Relaxed surfaces of La5Te4I (R-3m)

Miller indices refer to the conventional cell with roughly a = 4.6 Å, c = 56.5 Å. A slab's termination, or an adsorbate's site, needn't be the most stable one. Unless it was free, the lattice is the bulk crystal's, which may come from another functional.

A (1 0 -1 10) slab (4 I, 20 La and 16 Te atoms), relaxed in r2SCAN with the first 20 atoms held:
40
Lattice="4.5851 0 0 0 22.9917 0 0 0 25.4802" pbc="T T F"
Te 0 0.015 11.116
La 2.293 2.325 11.108
Te 0 4.602 11.123
I 0 9.21 11.117
La 2.293 11.58 11.067
Te 0 13.817 11.11
La 2.293 16.095 11.126
Te 0 18.405 11.118
La 2.293 20.706 11.117
La 2.293 6.84 11.167
La 0 13.866 14.314
La 0 0 14.364
Te 2.293 2.301 14.362
La 0 4.611 14.355
Te 2.293 6.888 14.37
La 0 9.126 14.413
I 2.293 11.496 14.364
Te 2.293 16.103 14.357
La 0 18.381 14.372
Te 2.293 20.691 14.365
I 2.293 6.936 7.554
Te 2.293 2.302 7.678
Te 2.293 11.565 7.653
Te 2.293 16.125 7.714
Te 2.293 20.715 7.703
La 0 0.021 8.035
La 0 13.798 8.036
La 0 18.43 8.039
La 0 4.507 8.081
La 0 9.395 8.062
La 2.293 2.276 17.441
La 2.293 6.908 17.444
La 2.293 11.311 17.418
La 2.293 16.199 17.399
La 2.293 20.684 17.445
Te 0 4.581 17.766
Te 0 9.141 17.827
Te 0 18.404 17.802
Te 0 22.982 17.778
I 0 13.77 17.927

A (0001) slab (1 I, 5 La and 4 Te atoms), relaxed in r2SCAN with the first 4 atoms held:
10
Lattice="4.5851 0 0 -2.2926 3.9708 0 0 0 32.473" pbc="T T F"
Te 0 0 13.371
La 0 2.647 15.253
Te 2.293 1.324 17.135
La 0 0 19.029
La 0 0 7.866
Te 0 2.647 9.616
La 2.293 1.324 11.448
Te 0 2.647 20.866
La 2.293 1.324 22.634
I 0 0 24.64

A (10-17) slab (6 I, 30 La and 24 Te atoms), relaxed in r2SCAN with the first 22 atoms held:
60
Lattice="4.5851 0 0 0 41.9175 0 0 0 26.3253" pbc="T T F"
I 0 6.091 11.382
I 2.293 27.05 11.382
La 2.293 8.44 11.7
La 0 29.399 11.7
Te 0 10.644 12.089
Te 2.293 31.602 12.089
La 2.293 12.891 12.457
La 0 33.85 12.457
Te 0 15.175 12.807
Te 2.293 36.134 12.807
La 2.293 17.448 13.163
La 0 38.407 13.163
Te 0 19.721 13.518
Te 2.293 40.68 13.518
La 0 1.046 13.868
La 2.293 22.005 13.868
Te 2.293 3.294 14.236
Te 0 24.252 14.236
La 0 5.497 14.626
La 2.293 26.456 14.626
I 2.293 7.846 14.944
I 0 28.805 14.944
I 0 25.625 7.808
Te 2.293 9.244 8.282
Te 0 30.133 8.318
La 2.293 27.98 8.444
La 0 7.107 8.514
La 0 11.325 9.1
Te 2.293 13.617 9.084
La 2.293 32.229 9.09
Te 0 34.537 9.08
La 0 15.777 9.819
Te 2.293 18.068 9.782
La 2.293 36.704 9.816
Te 0 39.011 9.784
Te 0 1.587 10.48
La 0 20.243 10.512
Te 2.293 22.528 10.513
La 2.293 41.203 10.512
La 2.293 3.752 11.126
La 0 24.701 11.094
La 0 10.195 15.231
La 2.293 31.144 15.199
Te 2.293 12.368 15.812
La 0 14.653 15.813
Te 0 33.309 15.846
La 2.293 35.611 15.813
Te 2.293 16.828 16.543
La 0 19.119 16.506
Te 0 37.803 16.542
La 2.293 40.109 16.51
Te 0 0.359 17.246
La 2.293 2.667 17.235
Te 2.293 21.279 17.241
La 0 23.571 17.225
La 0 27.789 17.811
La 2.293 6.916 17.881
Te 0 4.763 18.007
Te 2.293 25.652 18.043
I 0 9.271 18.517

A (10-17) slab (3 I, 15 La and 12 Te atoms), relaxed in r2SCAN with the first 12 atoms held:
30
Lattice="4.5851 0 0 -2.2926 20.9587 0 0 0 26.0074" pbc="T T F"
La 2.293 3.742 11.064
I 0 6.091 11.382
La 2.293 8.44 11.7
Te 0 10.644 12.089
La 2.293 12.891 12.457
Te 0 15.175 12.807
La 2.293 17.448 13.163
Te 0 19.721 13.518
La 0 1.046 13.868
Te 2.293 3.294 14.236
La 0 5.497 14.626
I 2.293 7.846 14.944
I 2.293 4.657 7.786
Te 2.293 9.161 8.318
La 0 7.004 8.44
La 0 11.26 9.089
Te 2.293 13.567 9.078
La 0 15.735 9.814
Te 2.293 18.038 9.781
Te 0 1.556 10.507
La 0 20.224 10.509
La 0 10.181 15.197
Te 2.293 12.339 15.848
La 0 14.634 15.809
Te 2.293 16.816 16.541
La 0 19.111 16.504
Te 0 0.313 17.24
La 2.293 2.604 17.225
La 2.293 6.828 17.812
Te 0 4.689 18.039

A (10-14) slab (3 I, 15 La and 12 Te atoms), relaxed in r2SCAN:
30
Lattice="4.5851 0 0 0 19.5309 0 0 0 29.4467" pbc="T T F"
Te 2.293 13.576 8.194
La 0 11.401 8.316
La 0 15.34 9.569
Te 2.293 17.598 9.973
I 0 9.659 10.965
La 0 0.016 11.123
La 2.293 12.176 11.252
Te 2.293 2.273 11.484
Te 0 14.154 12.436
La 0 4.266 12.62
Te 2.293 6.458 13.07
La 2.293 16.349 13.162
La 0 8.41 14.035
Te 0 18.468 13.969
La 2.293 1.076 14.723
I 2.293 10.842 14.723
La 0 13.274 15.412
Te 0 3.215 15.477
La 2.293 5.335 16.285
Te 2.293 15.226 16.376
La 0 17.417 16.827
Te 0 7.53 17.01
Te 2.293 19.411 17.963
La 2.293 9.508 18.195
La 0 2.137 18.324
I 0 12.025 18.482
Te 2.293 4.086 19.474
La 0 6.344 19.877
La 0 10.283 21.131
Te 2.293 8.107 21.252

A (0001) slab (2 I, 10 La and 8 Te atoms), relaxed in r2SCAN:
20
Lattice="4.5851 0 0 0 7.9417 0 0 0 34.4396" pbc="T T F"
I 0 0.066 7.785
La 0 2.691 9.838
La 2.293 6.557 9.781
Te 2.293 1.288 11.541
Te 0 5.316 11.604
La 0 0.005 13.432
La 2.293 3.964 13.404
Te 0 2.65 15.339
Te 2.293 6.612 15.328
La 2.293 1.324 17.22
La 0 5.294 17.22
Te 2.293 3.977 19.112
Te 0 7.938 19.101
La 0 2.643 21.007
La 2.293 6.625 21.035
Te 0 5.272 22.836
Te 2.293 1.36 22.899
La 0 7.898 24.602
La 2.293 4.032 24.658
I 0 2.581 26.654
